Relaxed structures: P-3m1 BaMg2As2(0001) on P63/mmc WSe2(0001)

4 cells of BaMg2As2(0001) on 7 of WSe2(0001), with [2-1-10] along [5-4-10]; the film is strained by −2.3% and −2.3% in the plane and +1.5% along its normal. The learned potential PET-MAD placed the film on the substrate, for up to three pairs of terminations. DFT then relaxed up to 6 Å on each side of the interface, with the rest of the substrate held and the rest of the film rigid, and the same atoms of each slab alone.

The interface (24 As, 12 Ba, 24 Mg, 56 Se and 28 W atoms), relaxed in r2SCAN+rVV10:
144
Lattice="-1.6497 8.5719 0 -6.5986 -5.7146 0 0 0 60.48" pbc="T T F"
Se -6.592 -1.912 6.544
Se -3.293 -1.912 6.544
Se -4.942 0.946 6.544
Se -1.643 0.946 6.544
Se -6.592 3.803 6.544
Se -3.293 3.803 6.544
Se -1.643 6.66 6.544
W -6.595 -3.817 8.207
W -4.945 -0.959 8.207
W -1.646 -0.959 8.207
W -6.595 1.898 8.207
W -3.296 1.898 8.207
W -4.945 4.755 8.207
W -1.646 4.755 8.207
Se -6.595 -1.912 9.868
Se -3.296 -1.912 9.868
Se -4.945 0.945 9.868
Se -1.646 0.945 9.868
Se -6.595 3.803 9.868
Se -3.296 3.803 9.868
Se -1.646 6.66 9.868
Se -6.599 -3.81 13.184
Se -4.949 -0.952 13.184
Se -1.65 -0.952 13.184
Se -6.599 1.905 13.184
Se -3.299 1.905 13.184
Se -4.949 4.762 13.184
Se -1.65 4.762 13.184
W -6.599 -1.905 14.85
W -3.299 -1.905 14.85
W -4.949 0.952 14.85
W -1.65 0.952 14.85
W -6.599 3.81 14.85
W -3.299 3.81 14.85
W -1.65 6.667 14.85
Se -6.599 -3.81 16.516
Se -4.949 -0.952 16.516
Se -1.65 -0.952 16.516
Se -6.599 1.905 16.516
Se -3.299 1.905 16.516
Se -4.949 4.762 16.516
Se -1.65 4.762 16.516
Se -6.599 -1.905 19.725
Se -3.299 -1.905 19.725
Se -4.949 0.952 19.725
Se -1.65 0.952 19.725
Se -6.599 3.81 19.725
Se -3.299 3.81 19.725
Se -1.65 6.667 19.725
W -6.599 -3.81 21.392
W -4.949 -0.952 21.392
W -1.65 -0.952 21.392
W -6.599 1.905 21.392
W -3.299 1.905 21.392
W -4.949 4.762 21.392
W -1.65 4.762 21.392
Se -6.599 -1.905 23.058
Se -3.299 -1.905 23.058
Se -4.949 0.952 23.058
Se -1.65 0.952 23.058
Se -6.599 3.81 23.058
Se -3.299 3.81 23.058
Se -1.65 6.667 23.058
Se -6.596 -3.799 26.33
Se -4.954 -0.934 26.3
Se -1.651 -0.925 26.333
Se -6.612 1.919 26.333
Se -3.3 1.924 26.323
Se -4.953 4.777 26.322
Se -1.658 4.782 26.324
W -6.595 -1.885 27.978
W -3.312 -1.882 27.978
W -4.954 0.96 27.979
W -1.655 0.982 28.001
W -6.591 3.824 27.999
W -3.305 3.827 27.991
W -1.663 6.677 28.002
Se -4.954 -0.935 29.639
Se -6.584 -3.781 29.665
Se -1.672 -0.924 29.665
Se -6.602 1.904 29.665
Se -3.316 1.922 29.665
Se -4.948 4.794 29.663
Se -1.647 4.769 29.665
Mg -5.728 -3.275 32.538
Mg -2.376 -0.424 32.533
Mg -6.524 1.055 32.533
Mg -3.221 3.885 32.559
As -4.874 -0.88 33.2
As -1.591 1.967 33.234
As -5.698 3.421 33.232
As -2.385 6.257 33.243
Ba -6.522 -5.637 35.419
Ba -3.221 -2.773 35.417
Ba -7.341 -1.357 35.418
Ba -4.055 1.504 35.418
As -5.697 -3.254 37.572
As -2.397 -0.397 37.572
As -6.521 1.032 37.572
As -3.222 3.889 37.572
Mg -4.872 -0.874 38.385
Mg -1.573 1.984 38.385
Mg -5.697 3.412 38.385
Mg -2.398 6.27 38.385
Mg -5.697 -3.256 40.288
Mg -2.398 -0.398 40.288
Mg -6.522 1.03 40.288
Mg -3.223 3.887 40.288
As -4.871 -0.874 41.102
As -1.572 1.983 41.102
As -5.696 3.412 41.102
As -2.397 6.269 41.102
Ba -6.521 -5.636 43.258
Ba -3.222 -2.779 43.258
Ba -7.346 -1.35 43.258
Ba -4.047 1.507 43.258
As -5.697 -3.254 45.414
As -2.397 -0.397 45.414
As -6.521 1.032 45.414
As -3.222 3.889 45.414
Mg -4.872 -0.874 46.227
Mg -1.573 1.984 46.227
Mg -5.697 3.412 46.227
Mg -2.398 6.27 46.227
Mg -5.697 -3.256 48.13
Mg -2.398 -0.398 48.13
Mg -6.522 1.03 48.13
Mg -3.223 3.887 48.13
As -4.871 -0.874 48.943
As -1.572 1.983 48.943
As -5.696 3.412 48.943
As -2.397 6.269 48.943
Ba -6.519 -5.633 51.086
Ba -3.22 -2.776 51.086
Ba -7.344 -1.347 51.086
Ba -4.044 1.51 51.086
As -5.698 -3.258 53.311
As -2.399 -0.401 53.311
As -6.523 1.028 53.311
As -3.223 3.885 53.311
Mg -4.875 -0.875 53.935
Mg -1.575 1.983 53.935
Mg -5.699 3.411 53.935
Mg -2.4 6.268 53.935

The strained slab of P-3m1 BaMg2As2(0001) alone (24 As, 12 Ba and 24 Mg atoms), relaxed in r2SCAN+rVV10:
60
Lattice="-1.6497 8.5719 0 -6.5986 -5.7146 0 0 0 34.56" pbc="T T F"
Mg -5.694 -3.26 6.61
Mg -2.395 -0.402 6.61
Mg -6.519 1.026 6.61
Mg -3.219 3.884 6.61
As -4.869 -0.879 7.226
As -1.57 1.979 7.225
As -5.694 3.407 7.225
As -2.394 6.265 7.225
Ba -6.516 -5.636 9.444
Ba -3.216 -2.779 9.443
Ba -7.34 -1.351 9.442
Ba -4.042 1.507 9.446
As -5.689 -3.255 11.595
As -2.39 -0.397 11.595
As -6.514 1.031 11.595
As -3.215 3.889 11.595
Mg -4.865 -0.874 12.408
Mg -1.565 1.984 12.408
Mg -5.689 3.412 12.408
Mg -2.39 6.269 12.408
Mg -5.689 -3.256 14.311
Mg -2.39 -0.399 14.311
Mg -6.514 1.03 14.311
Mg -3.215 3.887 14.311
As -4.864 -0.874 15.125
As -1.565 1.983 15.125
As -5.689 3.412 15.125
As -2.389 6.269 15.125
Ba -6.514 -5.636 17.28
Ba -3.214 -2.779 17.28
Ba -7.338 -1.35 17.28
Ba -4.039 1.507 17.28
As -5.689 -3.255 19.436
As -2.39 -0.397 19.436
As -6.514 1.031 19.436
As -3.215 3.889 19.436
Mg -4.865 -0.874 20.25
Mg -1.565 1.984 20.25
Mg -5.689 3.412 20.25
Mg -2.39 6.269 20.25
Mg -5.689 -3.256 22.153
Mg -2.39 -0.399 22.153
Mg -6.514 1.03 22.153
Mg -3.215 3.887 22.153
As -4.864 -0.874 22.966
As -1.565 1.983 22.966
As -5.689 3.412 22.966
As -2.389 6.269 22.966
Ba -6.511 -5.633 25.109
Ba -3.212 -2.776 25.109
Ba -7.336 -1.347 25.109
Ba -4.037 1.51 25.109
As -5.69 -3.258 27.334
As -2.391 -0.401 27.334
As -6.515 1.028 27.334
As -3.216 3.885 27.334
Mg -4.867 -0.875 27.958
Mg -1.568 1.982 27.958
Mg -5.692 3.411 27.958
Mg -2.393 6.268 27.958
